Relaxed structures: Fddd TiSi2(111) on Pnma Ni2Si(101)

3 cells of TiSi2(111) on 2 of Ni2Si(101), with [2-1-1] along [010]; the film is strained by −1.8% and −4.5% in the plane and +1.8% along its normal. The learned potential PET-MAD placed the film on the substrate, for up to three pairs of terminations. DFT then relaxed up to 6 Å on each side of the interface, with the rest of the substrate held and the rest of the film rigid, and the same atoms of each slab alone.

The interface (48 Ni, 72 Si and 24 Ti atoms), relaxed in r2SCAN+rVV10:
144
Lattice="-7.396 0 0 -3.698 -8.5488 0 0 0 40.32" pbc="T T F"
Ni -10.168 -6.839 7.138
Ni -6.47 -6.839 7.138
Si -8.32 -3.005 7.352
Si -4.622 -3.005 7.352
Ni -8.318 -8.431 7.46
Ni -4.62 -8.431 7.46
Ni -6.471 -1.766 7.518
Ni -2.773 -1.766 7.518
Si -8.318 -5.833 7.849
Si -4.62 -5.833 7.849
Ni -6.471 -4.294 7.762
Ni -2.773 -4.294 7.762
Si -10.168 -8.421 8.784
Si -6.47 -8.421 8.784
Ni -4.622 -1.558 9.242
Ni -0.924 -1.558 9.242
Ni -6.471 -6.091 9.49
Ni -2.773 -6.091 9.49
Ni -8.32 -4.223 9.54
Ni -4.622 -4.223 9.54
Si -6.47 -2.871 9.687
Si -2.772 -2.871 9.687
Ni -8.32 -7.756 10.031
Ni -4.622 -7.756 10.031
Ni -6.472 -0.886 10.892
Ni -2.774 -0.886 10.892
Si -8.32 -5.811 11.193
Si -4.622 -5.811 11.193
Ni -6.471 -4.459 11.382
Ni -2.773 -4.459 11.382
Ni -8.322 -2.553 11.467
Ni -4.624 -2.553 11.467
Ni -10.17 -7.061 11.803
Ni -6.472 -7.061 11.803
Si -4.622 -0.208 12.07
Si -0.924 -0.208 12.07
Si -6.476 -2.694 12.839
Si -2.778 -2.683 12.834
Ni -8.326 -4.429 13.106
Ni -4.626 -4.436 13.125
Ni -4.619 -6.991 13.532
Ni -6.478 -0.388 13.479
Ni -2.767 -0.388 13.45
Ni -8.312 -7.018 13.554
Si -6.476 -5.66 13.765
Si -2.765 -5.683 13.774
Ni -4.634 -2.038 14.028
Ni -0.928 -2.043 14.041
Ni -6.503 -3.668 14.924
Ni -2.804 -3.676 14.88
Si -4.614 -0.069 15.214
Si -0.895 -0.048 15.181
Ni -10.111 -7.279 15.429
Ni -6.437 -7.292 15.407
Ni -8.316 -5.342 15.434
Ni -4.629 -5.335 15.501
Ni -2.783 -1.283 15.761
Ni -6.471 -1.245 15.869
Si -8.325 -3.009 16.125
Si -4.72 -2.999 16.118
Si -6.494 -5.53 16.829
Si -2.775 -5.533 16.838
Ni -4.457 -7.27 17.263
Ni -2.889 -3.161 17.35
Si -6.533 -8.21 17.547
Ni -4.552 -1.2 17.638
Ni -1.101 -1.25 17.591
Ni -6.482 -2.882 17.657
Ni -8.35 -4.657 17.789
Ni -8.672 -7.192 18.027
Ni -4.666 -4.818 18.048
Si -6.549 -0.319 18.112
Si -6.608 -4.532 19.137
Si -2.816 -1.629 19.073
Si -3.315 -6.594 19.191
Si -2.884 -4.22 19.334
Si -7.222 -2.028 19.731
Si -7.096 -7.482 19.817
Ti -4.827 -8.48 20.076
Ti -4.835 -2.781 20.069
Ti -8.554 -5.599 20.303
Ti -5.641 -0.02 20.794
Ti -5.562 -5.724 21.027
Ti -1.889 -2.817 21.166
Si -3.375 -0.866 21.413
Si -7.005 -3.745 21.495
Si -3.293 -6.641 21.577
Si -4.087 -3.836 22.255
Si -7.756 -0.947 22.298
Si -7.779 -6.696 22.352
Si -5.53 -1.882 22.625
Si -5.556 -7.63 22.663
Si -9.262 -4.759 22.699
Si -10 -7.734 23.606
Si -6.301 -4.869 23.558
Si -2.615 -2.013 23.562
Ti -4.026 -5.739 23.942
Ti -7.722 -2.878 23.93
Ti -4.016 -0.039 23.956
Ti -8.484 -5.839 24.826
Ti -4.786 -2.989 24.826
Ti -1.088 -0.14 24.826
Si -6.207 -6.722 25.204
Si -2.509 -3.872 25.204
Si -6.207 -1.023 25.204
Si -3.272 -6.798 26.1
Si -6.97 -3.948 26.1
Si -3.272 -1.098 26.1
Si -8.456 -7.743 26.443
Si -4.758 -4.893 26.443
Si -1.06 -2.043 26.443
Si -5.521 -7.818 27.334
Si -9.219 -4.968 27.334
Si -5.521 -2.119 27.334
Ti -6.944 -5.851 27.717
Ti -3.246 -3.001 27.717
Ti -6.944 -0.152 27.717
Ti -4.009 -5.946 28.578
Ti -7.707 -3.097 28.578
Ti -4.009 -0.247 28.578
Si -9.125 -6.79 28.949
Si -5.427 -3.94 28.949
Si -1.729 -1.091 28.949
Si -6.194 -6.938 29.872
Si -2.496 -4.088 29.872
Si -6.194 -1.238 29.872
Si -3.951 -7.854 30.225
Si -7.649 -5.005 30.225
Si -3.951 -2.155 30.225
Si -8.425 -7.977 30.935
Si -4.727 -5.127 30.935
Si -1.029 -2.277 30.935
Ti -9.824 -5.992 31.564
Ti -6.126 -3.142 31.564
Ti -2.428 -0.293 31.564
Ti -6.841 -6.096 32.316
Ti -3.143 -3.247 32.316
Ti -6.841 -0.397 32.316
Si -4.62 -7.106 32.769
Si -8.318 -4.256 32.769
Si -4.62 -1.407 32.769
Si -8.485 -7.68 33.29
Si -4.787 -4.83 33.29
Si -1.089 -1.981 33.29

The strained slab of Fddd TiSi2(111) alone (48 Si and 24 Ti atoms), relaxed in r2SCAN+rVV10:
72
Lattice="-7.396 0 0 -3.698 -8.5488 0 0 0 28" pbc="T T F"
Si -3.265 -6.854 6.905
Si -6.963 -4.004 6.905
Si -3.265 -1.154 6.905
Si -7.15 -7.448 7.523
Si -3.452 -4.598 7.523
Si -7.15 -1.749 7.523
Ti -4.903 -8.42 7.92
Ti -8.601 -5.571 7.92
Ti -4.903 -2.721 7.919
Ti -9.323 -8.528 8.661
Ti -5.625 -5.678 8.661
Ti -1.927 -2.829 8.66
Si -3.356 -6.561 9.277
Si -7.054 -3.711 9.277
Si -3.355 -0.862 9.277
Si -7.803 -6.663 10.027
Si -4.106 -3.814 10.027
Si -7.803 -0.964 10.027
Si -5.571 -7.571 10.393
Si -9.269 -4.722 10.393
Si -5.571 -1.872 10.393
Si -10.013 -7.707 11.303
Si -6.315 -4.857 11.303
Si -2.617 -2.008 11.303
Ti -4.029 -5.71 11.673
Ti -7.727 -2.861 11.673
Ti -4.029 -0.011 11.673
Ti -8.504 -5.82 12.558
Ti -4.806 -2.97 12.558
Ti -1.108 -0.12 12.558
Si -6.227 -6.703 12.935
Si -2.529 -3.853 12.935
Si -6.227 -1.003 12.935
Si -3.291 -6.778 13.831
Si -6.989 -3.929 13.831
Si -3.291 -1.079 13.831
Si -8.476 -7.723 14.174
Si -4.778 -4.874 14.174
Si -1.08 -2.024 14.174
Si -5.541 -7.798 15.066
Si -9.239 -4.949 15.066
Si -5.541 -2.099 15.066
Ti -6.964 -5.832 15.448
Ti -3.266 -2.982 15.448
Ti -6.964 -0.133 15.448
Ti -4.029 -5.927 16.31
Ti -7.727 -3.077 16.31
Ti -4.029 -0.228 16.31
Si -9.145 -6.771 16.68
Si -5.447 -3.921 16.68
Si -1.749 -1.071 16.68
Si -6.214 -6.918 17.603
Si -2.516 -4.069 17.603
Si -6.214 -1.219 17.603
Si -3.971 -7.835 17.956
Si -7.669 -4.985 17.956
Si -3.971 -2.136 17.956
Si -8.445 -7.957 18.666
Si -4.747 -5.108 18.666
Si -1.049 -2.258 18.666
Ti -9.844 -5.973 19.295
Ti -6.146 -3.123 19.295
Ti -2.448 -0.273 19.295
Ti -6.861 -6.077 20.047
Ti -3.163 -3.227 20.047
Ti -6.861 -0.378 20.047
Si -4.64 -7.087 20.5
Si -8.338 -4.237 20.5
Si -4.64 -1.387 20.5
Si -8.504 -7.661 21.022
Si -4.806 -4.811 21.022
Si -1.108 -1.962 21.022

The interface (48 Ni, 72 Si and 24 Ti atoms), relaxed in r2SCAN+rVV10:
144
Lattice="-7.396 0 0 -3.698 -8.5488 0 0 0 40.32" pbc="T T F"
Si -6.47 -5.595 7.07
Si -2.772 -5.595 7.07
Ni -8.319 -7.214 7.351
Ni -4.62 -7.214 7.351
Ni -4.618 -1.291 7.638
Ni -0.92 -1.291 7.638
Ni -6.471 -3.306 7.668
Ni -2.773 -3.306 7.668
Si -6.467 -0.022 7.694
Si -2.769 -0.022 7.694
Ni -8.32 -4.969 8.206
Ni -4.622 -4.969 8.206
Ni -10.17 -6.675 9.104
Ni -6.472 -6.675 9.104
Si -8.319 -2.936 9.153
Si -4.621 -2.936 9.153
Ni -6.471 -1.601 9.466
Ni -2.772 -1.601 9.466
Ni -8.321 -8.301 9.578
Ni -4.623 -8.301 9.578
Ni -6.47 -4.249 9.952
Ni -2.772 -4.249 9.952
Si -8.32 -5.992 10.26
Si -4.622 -5.992 10.26
Si -10.169 -8.407 10.943
Si -6.471 -8.407 10.943
Ni -4.623 -1.603 11.225
Ni -0.925 -1.603 11.225
Ni -6.473 -6.105 11.626
Ni -2.775 -6.105 11.626
Ni -8.32 -4.173 11.663
Ni -4.622 -4.173 11.663
Si -6.471 -2.828 11.834
Si -2.773 -2.828 11.834
Ni -8.32 -7.763 12.129
Ni -4.622 -7.763 12.129
Ni -6.473 -0.842 13.024
Ni -2.77 -0.849 13.025
Si -8.319 -5.779 13.297
Si -4.614 -5.776 13.301
Ni -6.461 -4.416 13.506
Ni -2.767 -4.407 13.52
Ni -8.293 -2.5 13.569
Ni -4.641 -2.485 13.582
Ni -10.171 -7.009 13.958
Ni -6.465 -6.993 13.961
Si -4.628 -0.175 14.208
Si -0.916 -0.186 14.223
Si -2.766 -2.566 14.883
Si -6.47 -2.664 14.972
Ni -8.292 -4.428 15.235
Ni -4.632 -4.399 15.235
Ni -6.467 -0.32 15.639
Ni -2.783 -0.335 15.583
Ni -8.303 -6.985 15.7
Ni -4.64 -6.989 15.723
Si -2.772 -5.743 15.91
Si -6.463 -5.61 15.921
Ni -4.635 -1.974 16.148
Ni -0.901 -1.992 16.116
Ni -2.753 -3.73 16.796
Ni -6.477 -3.617 17.084
Si -0.892 -0.022 17.348
Si -4.606 -0.046 17.362
Ni -6.498 -7.251 17.511
Ni -4.619 -5.328 17.634
Ni -10.101 -7.26 17.666
Ni -8.267 -5.327 17.73
Ni -2.682 -1.436 17.833
Si -4.473 -3.059 18.09
Ni -6.465 -1.213 18.082
Si -8.515 -3.097 18.184
Si -2.782 -5.375 18.956
Si -6.431 -5.557 19.122
Si -6.521 -8.471 19.387
Si -6.551 -3.037 19.437
Si -10.632 -7.988 19.799
Si -3.216 -2.319 20.014
Ti -8.346 -7.008 20.11
Ti -4.636 -4.272 20.344
Ti -0.925 -1.425 20.255
Ti -9.088 -4.132 21.024
Ti -5.406 -7.008 21.137
Ti -5.442 -1.26 21.065
Si -3.123 -6.114 21.498
Si -6.819 -3.252 21.74
Si -3.188 -0.384 21.669
Si -7.592 -5.982 22.305
Si -3.903 -3.161 22.449
Si -0.174 -0.338 22.415
Si -9.051 -7.91 22.743
Si -5.36 -5.114 22.774
Si -1.662 -2.261 22.774
Si -2.408 -4.983 23.63
Si -6.105 -7.809 23.68
Si -6.108 -2.111 23.699
Ti -3.828 -6.953 24.023
Ti -3.824 -1.248 24.049
Ti -7.527 -4.119 24.054
Ti -8.291 -6.851 24.92
Ti -4.593 -4.001 24.92
Ti -0.895 -1.152 24.92
Si -6.015 -5.968 25.297
Si -2.317 -3.118 25.297
Si -6.015 -0.269 25.297
Si -3.079 -5.892 26.193
Si -6.777 -3.043 26.193
Si -3.079 -0.193 26.193
Si -4.566 -7.797 26.536
Si -8.263 -4.947 26.536
Si -4.565 -2.098 26.536
Si -9.027 -7.722 27.428
Si -5.329 -4.872 27.428
Si -1.631 -2.023 27.428
Ti -6.751 -6.839 27.811
Ti -3.053 -3.989 27.811
Ti -6.751 -1.14 27.811
Ti -3.817 -6.744 28.672
Ti -7.514 -3.894 28.672
Ti -3.817 -1.044 28.672
Si -8.933 -5.9 29.043
Si -5.235 -3.051 29.043
Si -1.537 -0.201 29.043
Si -6.002 -5.752 29.966
Si -2.304 -2.903 29.966
Si -6.002 -0.053 29.966
Si -7.457 -7.686 30.319
Si -3.759 -4.836 30.319
Si -7.457 -1.986 30.319
Si -4.535 -7.563 31.029
Si -8.233 -4.713 31.029
Si -4.535 -1.864 31.029
Ti -9.632 -6.698 31.657
Ti -5.934 -3.849 31.657
Ti -2.236 -0.999 31.657
Ti -6.649 -6.594 32.409
Ti -2.951 -3.744 32.409
Ti -6.649 -0.895 32.409
Si -8.126 -8.434 32.862
Si -4.428 -5.584 32.862
Si -8.126 -2.735 32.862
Si -4.594 -7.859 33.384
Si -8.292 -5.01 33.384
Si -4.594 -2.16 33.384

The interface (48 Ni, 72 Si and 24 Ti atoms), relaxed in r2SCAN+rVV10:
144
Lattice="-7.396 0 0 -3.698 -8.5488 0 0 0 40.32" pbc="T T F"
Ni -8.321 -5.036 6.955
Ni -4.623 -5.036 6.955
Ni -10.168 -6.708 7.625
Ni -6.47 -6.708 7.625
Si -8.32 -2.986 7.914
Si -4.622 -2.986 7.914
Ni -8.319 -8.407 8.023
Ni -4.621 -8.407 8.023
Ni -6.471 -1.735 8.128
Ni -2.773 -1.735 8.128
Ni -6.471 -4.296 8.39
Ni -2.773 -4.296 8.39
Si -8.318 -6.162 8.792
Si -4.62 -6.162 8.792
Si -10.168 -8.369 9.346
Si -6.47 -8.369 9.346
Ni -4.623 -1.555 9.821
Ni -0.925 -1.555 9.821
Ni -8.32 -4.221 10.144
Ni -4.622 -4.221 10.144
Ni -6.471 -6.087 10.167
Ni -2.773 -6.087 10.167
Si -6.47 -2.854 10.305
Si -2.772 -2.854 10.305
Ni -8.319 -7.755 10.653
Ni -4.622 -7.755 10.653
Ni -6.472 -0.853 11.484
Ni -2.774 -0.853 11.484
Si -8.32 -5.789 11.843
Si -4.622 -5.789 11.843
Ni -6.471 -4.426 12.007
Ni -2.773 -4.426 12.007
Ni -8.322 -2.528 12.083
Ni -4.624 -2.528 12.083
Ni -10.169 -7.029 12.431
Ni -6.471 -7.029 12.431
Si -4.622 -0.208 12.708
Si -0.924 -0.208 12.708
Si -6.465 -2.626 13.443
Si -2.782 -2.678 13.47
Ni -8.331 -4.41 13.797
Ni -4.62 -4.401 13.759
Ni -2.789 -0.365 14.056
Ni -6.466 -0.31 14.103
Ni -4.606 -6.986 14.182
Ni -8.339 -6.945 14.181
Si -6.462 -5.674 14.403
Si -2.788 -5.638 14.359
Ni -4.623 -1.99 14.644
Ni -0.925 -2.001 14.586
Ni -6.453 -3.692 15.449
Ni -2.822 -3.699 15.56
Si -4.649 -0.004 15.805
Si -0.876 -0.039 15.818
Ni -6.439 -7.292 15.967
Ni -10.141 -7.092 16.138
Ni -4.666 -5.353 16.175
Ni -6.466 -1.389 16.3
Ni -8.158 -5.357 16.355
Ni -2.753 -1.257 16.365
Si -8.361 -3.102 16.599
Si -4.676 -3.045 16.711
Si -2.745 -5.015 17.596
Si -6.157 -5.929 17.771
Ni -8.046 -7.385 17.884
Si -10.262 -8.328 17.978
Ni -6.633 -3.602 18.078
Ni -0.739 -1.49 18.052
Ni -2.901 -2.782 18.248
Ni -4.963 -1.314 18.248
Si -2.888 -0.489 18.486
Ni -4.119 -6.463 18.574
Si -8.152 -5.312 18.936
Si -4.804 -3.208 19.382
Si -4.618 -8.426 19.494
Si -8.848 -8.146 20.015
Si -1.426 -2.542 19.993
Si -5.121 -5.358 20.233
Ti -6.586 -7.24 20.316
Ti -2.833 -4.529 20.332
Ti -6.582 -1.604 20.383
Ti -3.677 -1.524 21.108
Ti -7.325 -4.322 21.156
Ti -3.615 -7.219 21.325
Si -8.738 -6.299 21.629
Si -1.401 -0.671 21.721
Si -5.091 -3.42 21.778
Si -2.15 -3.383 22.485
Si -5.817 -0.557 22.53
Si -5.833 -6.267 22.551
Si -7.285 -8.185 22.848
Si -3.595 -5.301 22.883
Si -7.304 -2.469 22.883
Si -4.355 -8.053 23.773
Si -8.046 -5.202 23.766
Si -4.337 -2.349 23.797
Ti -9.457 -7.177 24.127
Ti -5.768 -4.331 24.15
Ti -2.065 -1.496 24.155
Ti -6.53 -7.084 25.028
Ti -2.832 -4.234 25.028
Ti -6.53 -1.385 25.028
Si -4.254 -6.201 25.406
Si -7.952 -3.351 25.406
Si -4.254 -0.501 25.406
Si -8.714 -6.125 26.302
Si -5.016 -3.276 26.302
Si -1.318 -0.426 26.302
Si -10.2 -8.03 26.644
Si -6.502 -5.18 26.644
Si -2.804 -2.33 26.644
Si -7.266 -7.955 27.536
Si -3.568 -5.105 27.536
Si -7.266 -2.255 27.536
Ti -4.99 -7.072 27.919
Ti -8.688 -4.222 27.919
Ti -4.99 -1.373 27.919
Ti -9.451 -6.976 28.78
Ti -5.753 -4.127 28.78
Ti -2.055 -1.277 28.78
Si -7.172 -6.133 29.151
Si -3.474 -3.283 29.151
Si -7.172 -0.434 29.151
Si -4.241 -5.985 30.074
Si -7.939 -3.135 30.074
Si -4.241 -0.286 30.074
Si -5.696 -7.918 30.427
Si -9.394 -5.069 30.427
Si -5.696 -2.219 30.427
Si -10.17 -7.796 31.137
Si -6.472 -4.946 31.137
Si -2.774 -2.096 31.137
Ti -7.871 -6.931 31.766
Ti -4.173 -4.081 31.766
Ti -7.871 -1.232 31.766
Ti -4.888 -6.827 32.517
Ti -8.586 -3.977 32.517
Ti -4.888 -1.127 32.517
Si -2.667 -5.817 32.971
Si -6.365 -2.967 32.971
Si -2.667 -0.118 32.971
Si -10.229 -8.092 33.492
Si -6.531 -5.243 33.492
Si -2.833 -2.393 33.492
